Relaxed crystal structures

ZrTiAs (P4/nmm), relaxed in r2SCAN:
{"group": "P4/nmm", "origin": 2, "cell": {"a": 3.758, "c": 7.51}, "sites": [["Ti", "2a", 0.75, 0.25, 0], ["Zr", "2c", 0.25, 0.25, 0.3643], ["As", "2c", 0.25, 0.25, 0.7466]]}

ZrNbAs (P4/nmm), relaxed in r2SCAN:
{"group": "P4/nmm", "origin": 2, "cell": {"a": 3.851, "c": 7.437}, "sites": [["Nb", "2a", 0.75, 0.25, 0], ["Zr", "2c", 0.25, 0.25, 0.358], ["As", "2c", 0.25, 0.25, 0.7308]]}

ZrNbGa (P4/nmm), relaxed in r2SCAN:
{"group": "P4/nmm", "origin": 2, "cell": {"a": 3.86, "c": 7.62}, "sites": [["Nb", "2a", 0.75, 0.25, 0], ["Zr", "2c", 0.25, 0.25, 0.3582], ["Ga", "2c", 0.25, 0.25, 0.7334]]}

ZrNbGa (I4/mmm), no spin, relaxed in r2SCAN:
{"group": "I4/mmm", "cell": {"a": 3.856, "c": 15.236}, "sites": [["Nb", "4c", 0, 0.5, 0], ["Zr", "4e", 0, 0, 0.3218], ["Ga", "4e", 0, 0, 0.1344]]}

ZrNbAl (P4/nmm), relaxed in r2SCAN:
{"group": "P4/nmm", "origin": 2, "cell": {"a": 3.882, "c": 7.74}, "sites": [["Nb", "2a", 0.75, 0.25, 0], ["Zr", "2c", 0.25, 0.25, 0.36], ["Al", "2c", 0.25, 0.25, 0.7369]]}

ZrTiGa (P4/nmm), relaxed in r2SCAN:
{"group": "P4/nmm", "origin": 2, "cell": {"a": 3.877, "c": 7.466}, "sites": [["Ti", "2a", 0.75, 0.25, 0], ["Zr", "2c", 0.25, 0.25, 0.3528], ["Ga", "2c", 0.25, 0.25, 0.7364]]}
